Relaxed structures from a DFT study of AlHMe2 adsorbed on fluorinated α-Al2O3(0001), with 15.3 bridging F per nm²

They can include metastable forms and reference structures, such as a clean host or a free molecule. Learned potentials proposed many of the starting structures, and made any amorphous part.

A slab (Al43C2F42H7O42), relaxed in r2SCAN+rVV10 with the first 28 atoms held:
136
Lattice="12.5758 0 0 -6.2879 10.891 0 0 0 27" pbc="T T F"
F 10.91 0.639 5
F 1.387 1.123 5.001
F 3.873 1.349 5.001
F 6.419 2.195 5.001
F 9.472 2.679 5
F -0.618 2.905 5
F 1.928 3.751 5
F 4.981 4.235 5
F 7.466 4.461 5
F -2.563 5.307 5
F 0.489 5.791 5
F 2.975 6.017 5
F 5.521 6.863 5
F -4.002 7.347 5
F -1.516 7.573 5
F 1.03 8.419 5.001
F 4.082 8.903 5
F 6.568 9.129 5
F -3.462 9.975 5
F -0.409 10.459 5
F 2.077 10.684 5
Al 5.391 1.038 5.824
Al 0.899 2.593 5.824
Al 8.984 4.149 5.824
Al 4.492 5.705 5.824
Al 0.001 7.261 5.824
Al -4.49 8.817 5.824
Al 3.594 10.373 5.824
Al 2.696 0.519 6.154
Al 10.78 2.074 6.152
Al 6.289 3.631 6.153
Al 1.798 5.186 6.152
Al -2.694 6.742 6.152
Al 5.391 8.299 6.152
Al 0.899 9.855 6.152
O 4.28 0.076 7.066
O 6.778 0.556 7.065
O 9.605 0.924 7.065
O -0.211 1.632 7.065
O 2.287 2.114 7.069
O 5.114 2.481 7.068
O 7.874 3.188 7.065
O 10.371 3.668 7.064
O 0.624 4.036 7.067
O 3.382 4.743 7.067
O 5.879 5.223 7.067
O 8.707 5.591 7.065
O -1.11 6.3 7.064
O 1.389 6.78 7.065
O 4.215 7.147 7.065
O 6.975 7.855 7.065
O -3.103 8.335 7.065
O -0.277 8.703 7.066
O 2.483 9.412 7.065
O 4.981 9.891 7.065
O -4.768 10.259 7.065
Al 0.001 0 7.881
Al 8.085 1.556 7.882
Al 3.596 3.111 7.885
Al -0.898 4.668 7.879
Al 7.188 6.223 7.881
Al 2.696 7.781 7.878
Al -1.797 9.336 7.882
Al 5.392 1.036 8.426
Al 0.9 2.592 8.428
Al 8.983 4.148 8.425
Al 4.494 5.704 8.425
Al -0.002 7.264 8.423
Al -4.491 8.816 8.425
Al 3.594 10.373 8.425
O 8.362 0.111 9.242
O 11.189 0.481 9.241
O 1.112 0.96 9.24
O 3.87 1.667 9.241
O 6.7 2.037 9.239
O 9.199 2.516 9.24
O -0.622 3.224 9.238
O 7.463 4.78 9.24
O -2.286 5.15 9.241
O 0.211 5.631 9.235
O 2.972 6.331 9.242
O 5.8 6.705 9.24
O 8.299 7.184 9.241
O -1.52 7.892 9.241
O 1.308 8.259 9.242
O 3.806 8.738 9.238
O 6.565 9.447 9.24
O -3.184 9.816 9.24
O -0.683 10.295 9.242
O 2.211 3.597 9.251
O 4.701 4.075 9.252
Al 1.787 5.189 10.141
Al 2.693 0.514 10.163
Al 10.781 2.073 10.163
Al 6.293 3.628 10.162
Al -2.694 6.742 10.164
Al 5.392 8.297 10.16
Al 0.899 9.854 10.165
Al 8.087 1.555 10.478
Al 3.601 3.097 10.487
Al -0.902 4.666 10.474
Al 7.187 6.223 10.477
Al 2.696 7.78 10.473
Al -1.796 9.335 10.478
Al 6.288 10.889 10.477
F 7.057 0.4 11.31
F 9.602 1.24 11.309
F -0.483 1.468 11.309
F 2.553 1.952 11.302
F 5.123 2.785 11.298
F 7.606 3.026 11.307
F -1.925 3.511 11.31
F 0.624 4.347 11.286
F 6.157 5.067 11.309
F 8.702 5.909 11.309
F -1.379 6.136 11.308
F 1.675 6.615 11.31
F 4.212 7.459 11.298
F 6.7 7.691 11.31
F -2.825 8.179 11.31
F -0.28 9.019 11.31
F 2.21 9.244 11.312
F 5.256 9.733 11.307
F -4.774 10.571 11.307
F -2.283 10.804 11.308
F 3.103 4.574 11.352
H 5.117 6.155 13.555
H 3.747 3.181 13.715
H 0.686 5.602 13.792
H 0.594 3.839 13.921
Al 3.068 4.613 13.892
H 3.699 7.123 13.975
C 1.151 4.721 14.242
C 4.207 6.173 14.158
H 4.532 6.191 15.205
H 0.999 4.815 15.324

A slab (Al43C2F42H7O42), relaxed in r2SCAN+rVV10 with the first 28 atoms held:
136
Lattice="12.5758 0 0 -6.2879 10.891 0 0 0 27" pbc="T T F"
F 10.91 0.639 5
F 1.387 1.123 5.001
F 3.873 1.349 5.001
F 6.419 2.195 5.001
F 9.472 2.679 5
F -0.618 2.905 5
F 1.928 3.751 5
F 4.981 4.235 5
F 7.466 4.461 5
F -2.563 5.307 5
F 0.489 5.791 5
F 2.975 6.017 5
F 5.521 6.863 5
F -4.002 7.347 5
F -1.516 7.573 5
F 1.03 8.419 5.001
F 4.082 8.903 5
F 6.568 9.129 5
F -3.462 9.975 5
F -0.409 10.459 5
F 2.077 10.684 5
Al 5.391 1.038 5.824
Al 0.899 2.593 5.824
Al 8.984 4.149 5.824
Al 4.492 5.705 5.824
Al 0.001 7.261 5.824
Al -4.49 8.817 5.824
Al 3.594 10.373 5.824
Al 2.696 0.519 6.153
Al 10.78 2.074 6.152
Al 6.289 3.631 6.153
Al 1.798 5.187 6.152
Al -2.694 6.743 6.152
Al 5.391 8.298 6.152
Al 0.899 9.854 6.153
O 4.28 0.076 7.066
O 6.779 0.555 7.067
O 9.604 0.924 7.067
O -0.212 1.631 7.065
O 2.287 2.112 7.066
O 5.114 2.48 7.066
O 7.874 3.187 7.068
O 10.371 3.666 7.067
O 0.622 4.036 7.064
O 3.381 4.744 7.065
O 5.88 5.224 7.065
O 8.706 5.591 7.065
O -1.11 6.3 7.064
O 1.389 6.78 7.065
O 4.215 7.148 7.065
O 6.975 7.856 7.065
O -3.103 8.336 7.065
O -0.276 8.703 7.065
O 2.483 9.413 7.067
O 4.981 9.892 7.066
O -4.767 10.26 7.065
Al 0.002 -0.001 7.879
Al 8.084 1.555 7.884
Al 3.595 3.113 7.882
Al -0.897 4.669 7.878
Al 7.187 6.224 7.881
Al 2.695 7.779 7.881
Al -1.796 9.336 7.882
Al 5.389 1.037 8.427
Al 0.903 2.594 8.423
Al 8.982 4.149 8.427
Al 4.491 5.706 8.425
Al 0 7.262 8.425
Al -4.49 8.817 8.425
Al 3.592 10.371 8.425
O 11.184 0.485 9.244
O 1.11 0.963 9.243
O 3.869 1.668 9.242
O 6.696 2.04 9.241
O 9.196 2.512 9.25
O -0.617 3.226 9.234
O 2.206 3.595 9.241
O 4.705 4.074 9.24
O 7.463 4.781 9.241
O -2.285 5.151 9.238
O 0.215 5.63 9.241
O 2.972 6.336 9.241
O 5.798 6.706 9.24
O 8.298 7.185 9.24
O -1.521 7.891 9.24
O 1.307 8.262 9.241
O 3.806 8.74 9.239
O 6.564 9.45 9.238
O -3.186 9.818 9.242
O -0.686 10.294 9.238
O 8.367 0.116 9.251
Al 10.787 2.082 10.142
Al 2.696 0.519 10.165
Al 6.286 3.635 10.163
Al 1.798 5.187 10.164
Al -2.695 6.743 10.163
Al 5.39 8.297 10.159
Al 0.896 9.851 10.164
Al 0.001 0 10.475
Al 8.069 1.557 10.484
Al 3.594 3.112 10.478
Al -0.896 4.673 10.473
Al 7.186 6.225 10.477
Al 2.695 7.78 10.477
Al -1.797 9.335 10.478
F 7.036 0.397 11.295
F -0.497 1.469 11.311
F 2.563 1.957 11.31
F 5.109 2.799 11.308
F 7.601 3.035 11.306
F -1.933 3.512 11.285
F 0.615 4.352 11.309
F 3.107 4.58 11.31
F 6.154 5.073 11.308
F 8.701 5.908 11.309
F -1.385 6.136 11.31
F 1.665 6.625 11.309
F 4.21 7.466 11.309
F 6.701 7.696 11.307
F -2.828 8.18 11.308
F -0.282 9.014 11.306
F 2.211 9.251 11.31
F 5.253 9.737 11.297
F -4.776 10.579 11.312
F -2.282 10.804 11.309
F 9.595 1.257 11.351
H 4.111 9.786 13.681
H 8.076 1.185 13.756
H 9.764 3.935 13.755
Al 9.65 1.36 13.933
H -1.18 3.274 13.941
H 5.52 10.83 13.916
C 10.352 3.155 14.243
C 4.477 10.673 14.204
H 10.314 3.364 15.319
H 4.487 10.423 15.272

A slab (Al43C2F42H7O42), relaxed in r2SCAN+rVV10 with the first 28 atoms held:
136
Lattice="12.5758 0 0 -6.2879 10.891 0 0 0 27" pbc="T T F"
F 10.91 0.639 5
F 1.387 1.123 5.001
F 3.873 1.349 5.001
F 6.419 2.195 5.001
F 9.472 2.679 5
F -0.618 2.905 5
F 1.928 3.751 5
F 4.981 4.235 5
F 7.466 4.461 5
F -2.563 5.307 5
F 0.489 5.791 5
F 2.975 6.017 5
F 5.521 6.863 5
F -4.002 7.347 5
F -1.516 7.573 5
F 1.03 8.419 5.001
F 4.082 8.903 5
F 6.568 9.129 5
F -3.462 9.975 5
F -0.409 10.459 5
F 2.077 10.684 5
Al 5.391 1.038 5.824
Al 0.899 2.593 5.824
Al 8.984 4.149 5.824
Al 4.492 5.705 5.824
Al 0.001 7.261 5.824
Al -4.49 8.817 5.824
Al 3.594 10.373 5.824
Al 2.696 0.519 6.154
Al 10.78 2.074 6.152
Al 6.289 3.631 6.153
Al 1.798 5.186 6.152
Al -2.694 6.742 6.152
Al 5.391 8.299 6.152
Al 0.899 9.855 6.152
O 4.28 0.077 7.066
O 6.778 0.556 7.065
O 9.605 0.924 7.065
O -0.211 1.632 7.065
O 2.287 2.114 7.069
O 5.114 2.481 7.067
O 7.874 3.188 7.065
O 10.372 3.668 7.065
O 0.624 4.036 7.067
O 3.382 4.743 7.067
O 5.879 5.223 7.067
O 8.707 5.591 7.065
O -1.11 6.3 7.064
O 1.389 6.78 7.065
O 4.215 7.147 7.065
O 6.975 7.855 7.065
O -3.103 8.335 7.065
O -0.276 8.703 7.066
O 2.483 9.412 7.065
O 4.982 9.891 7.065
O -4.768 10.259 7.065
Al 0.001 0 7.881
Al 8.085 1.556 7.882
Al 3.596 3.111 7.885
Al -0.898 4.668 7.879
Al 7.188 6.223 7.881
Al 2.696 7.781 7.878
Al -1.797 9.336 7.882
Al 5.392 1.036 8.426
Al 0.9 2.593 8.428
Al 8.984 4.148 8.425
Al 4.494 5.704 8.425
Al -0.002 7.264 8.423
Al -4.491 8.816 8.425
Al 3.594 10.373 8.425
O 8.362 0.111 9.242
O 11.189 0.481 9.241
O 1.112 0.96 9.24
O 3.87 1.667 9.241
O 6.7 2.037 9.239
O 9.199 2.516 9.24
O -0.621 3.224 9.239
O 7.464 4.78 9.24
O -2.286 5.15 9.241
O 0.211 5.631 9.236
O 2.972 6.331 9.243
O 5.8 6.705 9.24
O 8.299 7.184 9.241
O -1.52 7.892 9.241
O 1.308 8.259 9.242
O 3.806 8.739 9.238
O 6.565 9.447 9.24
O -3.184 9.816 9.24
O -0.683 10.295 9.242
O 2.211 3.597 9.252
O 4.701 4.076 9.252
Al 1.788 5.19 10.142
Al 2.693 0.514 10.163
Al 10.781 2.073 10.163
Al 6.293 3.628 10.162
Al -2.694 6.742 10.164
Al 5.392 8.297 10.161
Al 0.899 9.854 10.164
Al 8.087 1.555 10.478
Al 3.6 3.097 10.488
Al -0.902 4.666 10.475
Al 7.188 6.223 10.477
Al 2.696 7.781 10.473
Al -1.796 9.335 10.478
Al 6.288 10.889 10.477
F 7.058 0.4 11.31
F 9.602 1.24 11.309
F -0.483 1.468 11.309
F 2.552 1.952 11.302
F 5.122 2.785 11.298
F 7.607 3.026 11.307
F -1.925 3.511 11.311
F 0.624 4.347 11.287
F 6.158 5.067 11.309
F 8.703 5.909 11.309
F -1.379 6.136 11.309
F 1.674 6.616 11.31
F 4.211 7.46 11.299
F 6.701 7.691 11.309
F -2.824 8.179 11.31
F -0.28 9.02 11.31
F 2.21 9.245 11.312
F 5.256 9.734 11.307
F -4.774 10.571 11.307
F -2.283 10.804 11.308
F 3.103 4.575 11.351
H 5.158 6.129 13.543
H 3.729 3.182 13.713
H 0.719 5.662 13.786
H 0.594 3.902 13.932
Al 3.081 4.627 13.891
H 3.766 7.124 13.986
C 1.168 4.777 14.245
C 4.255 6.162 14.155
H 4.59 6.164 15.2
H 1.018 4.885 15.326

The free adsorbate (AlC2H7), relaxed in r2SCAN+rVV10:
10
AlC2H7
Al 0.3 -0.642 -0.024
H 0.987 -2.077 -0.052
C 1.437 0.939 -0.002
H 2.232 0.856 0.745
H 0.894 1.867 0.187
H 1.947 1.055 -0.965
C -1.644 -0.516 0.004
H -2.018 0.429 -0.395
H -2.131 -1.331 -0.537
H -2.004 -0.58 1.038
